Relaxed structures: ZnS0.625Te0.375/Hg0.0625Zn0.9375Se0.9375Te0.0625 on ZnSe(110)

Each layer is strained to the substrate's lattice, and an alloy is one quasirandom cell.

Bulk ZnS0.625Te0.375, strained in its (110) plane (ZnS0.625Te0.375), relaxed in r2SCAN+rVV10:
{"group": "Pm", "cell": {"a": 7.986, "b": 7.977, "c": 11.294, "beta": 90.0}, "sites": [["S", "1a", 0.2387, 0, 0.3652], ["S", "1b", 0.2432, 0.5, 0.8842], ["S", "1b", 0.2445, 0.5, 0.3673], ["S", "1b", 0.7582, 0.5, 0.3669], ["S", "2c", 0.006, 0.2571, 0.1334], ["S", "2c", 0.0096, 0.2563, 0.616], ["S", "2c", 0.4932, 0.2571, 0.1336], ["Te", "1a", 0.2445, 0, 0.8824], ["Te", "1a", 0.7542, 0, 0.3679], ["Te", "1a", 0.7545, 0, 0.8837], ["Te", "1b", 0.7535, 0.5, 0.8821], ["Te", "2c", 0.495, 0.2562, 0.6183], ["Zn", "1a", 0.001, 0, 0.0312], ["Zn", "1a", 0.0185, 0, 0.5058], ["Zn", "1a", 0.474, 0, 0.4825], ["Zn", "1a", 0.4973, 0, 0.0257], ["Zn", "1b", 0.0033, 0.5, 0.4917], ["Zn", "1b", 0.0175, 0.5, 0.0151], ["Zn", "1b", 0.4794, 0.5, 0.01], ["Zn", "1b", 0.502, 0.5, 0.4684], ["Zn", "2c", 0.2318, 0.2717, 0.7541], ["Zn", "2c", 0.247, 0.2518, 0.2531], ["Zn", "2c", 0.752, 0.2701, 0.2393], ["Zn", "2c", 0.7732, 0.2496, 0.7371]]}

A superlattice of the two layers (2 Hg, 20 S, 30 Se, 14 Te and 62 Zn atoms), relaxed in r2SCAN:
128
Lattice="7.9861 0 0 0 11.294 0 0 0 32.231" pbc="T T T"
Zn 4.005 5.419 0.821
S 6.026 4.189 0.905
S 1.972 9.937 0.935
Te 6.008 9.914 0.949
S 1.981 4.198 0.99
Zn 0.017 5.544 1.023
Zn 0.145 0.096 1.054
Zn 3.843 0.062 1.092
Zn 5.996 2.726 2.741
Zn 1.858 8.506 2.776
S 0.049 1.527 2.901
S 3.945 1.519 2.942
Zn 1.988 2.877 2.945
Te 3.961 6.983 2.865
S 0.087 6.952 2.95
Zn 6.185 8.307 2.96
Zn 0.008 0.366 4.945
Te 6.032 4.153 4.924
Zn 3.798 5.454 4.92
Te 1.955 9.974 4.936
Te 6.033 9.984 4.941
Zn 3.98 0.291 4.979
S 1.918 4.132 4.957
Zn 0.154 5.709 4.98
Zn 6.181 8.34 6.942
S 0.055 1.52 6.987
S 3.951 1.512 7.013
Zn 1.987 2.864 6.957
S 0.079 6.969 7.005
Te 3.963 6.987 6.974
Zn 6.012 2.714 7.09
Zn 1.86 8.52 7.104
Zn 3.843 0.112 8.942
Zn 0.146 0.168 8.903
S 1.963 4.17 8.918
S 6.06 4.157 8.926
Zn 4.018 5.317 8.944
Zn 0.028 5.565 8.944
S 1.953 9.99 8.925
Te 6.028 9.955 8.962
S 0.06 1.525 10.821
Zn 6.012 2.713 10.758
Zn 1.856 8.527 10.751
S 3.95 1.517 10.863
Zn 1.988 2.877 10.879
S 0.085 6.964 10.884
Te 3.953 6.991 10.908
Zn 6.18 8.32 10.971
Zn 0.001 0.349 12.835
Zn 3.998 0.263 12.879
S 1.925 4.146 12.879
Te 6.02 4.176 12.908
Zn 0.141 5.724 12.929
Te 1.956 9.971 12.923
Zn 3.798 5.476 12.979
Te 6.04 9.973 12.968
S 0.007 1.565 14.819
Zn 2.019 2.77 14.795
S 3.985 1.437 14.943
S 0.012 7.028 14.943
Te 3.988 7.002 15.037
Zn 6.138 8.439 15.046
Zn 5.963 2.733 15.059
Zn 1.855 8.456 15.054
Zn 3.968 0.053 16.874
Hg 7.98 0.127 16.904
Zn 7.908 5.742 16.924
Te 1.963 4.159 16.984
Se 2.072 9.825 17.045
Se 5.888 9.826 17.031
Se 6.027 4.165 17.062
Zn 4.078 5.596 17.189
Se 4.009 1.355 19.008
Se 7.957 7.069 19.007
Zn 2.01 2.746 19.147
Zn 5.968 2.83 19.116
Se 3.991 7.058 19.126
Zn 1.986 8.464 19.077
Zn 5.967 8.488 19.077
Se 7.96 1.443 19.191
Zn 7.964 5.656 21.039
Zn 3.996 11.277 21.045
Se 1.994 4.253 21.061
Se 5.961 4.256 21.096
Zn 3.977 5.657 21.112
Se 1.995 9.857 21.097
Se 5.974 9.855 21.089
Zn 7.966 11.235 21.092
Se 7.961 1.473 22.977
Zn 2.019 2.779 22.998
Se 4.008 1.369 23.079
Zn 5.959 2.859 23.105
Se 3.999 7.039 23.111
Se 7.97 7.062 23.073
Zn 2.006 8.446 23.107
Zn 5.971 8.461 23.086
Zn 3.986 0.007 25.135
Zn 7.903 5.734 25.133
Se 5.881 9.78 25.129
Hg 0.005 0.056 25.185
Te 1.987 4.196 25.164
Se 5.993 4.215 25.154
Zn 4.072 5.706 25.152
Se 2.101 9.769 25.155
Se 4.016 1.359 27.202
Zn 5.959 2.861 27.205
Se 4.006 7.047 27.19
Se 7.967 7.075 27.193
Zn 2.008 8.452 27.208
Zn 5.971 8.482 27.185
Zn 2.025 2.761 27.321
Se 7.959 1.473 27.382
Se 5.976 4.248 29.22
Zn 0 5.648 29.2
Zn 3.975 5.647 29.17
Se 2.002 9.864 29.227
Se 5.985 9.865 29.188
Zn 3.997 0.003 29.259
Se 1.997 4.24 29.253
Zn 7.984 11.265 29.297
Zn 5.984 8.361 31.108
Se 0.03 1.444 31.247
Zn 6.008 2.832 31.231
Se 3.954 7.012 31.177
Se 3.974 1.441 31.26
Zn 1.99 2.884 31.283
Se 0.03 7.006 31.256
Zn 1.99 8.511 31.275
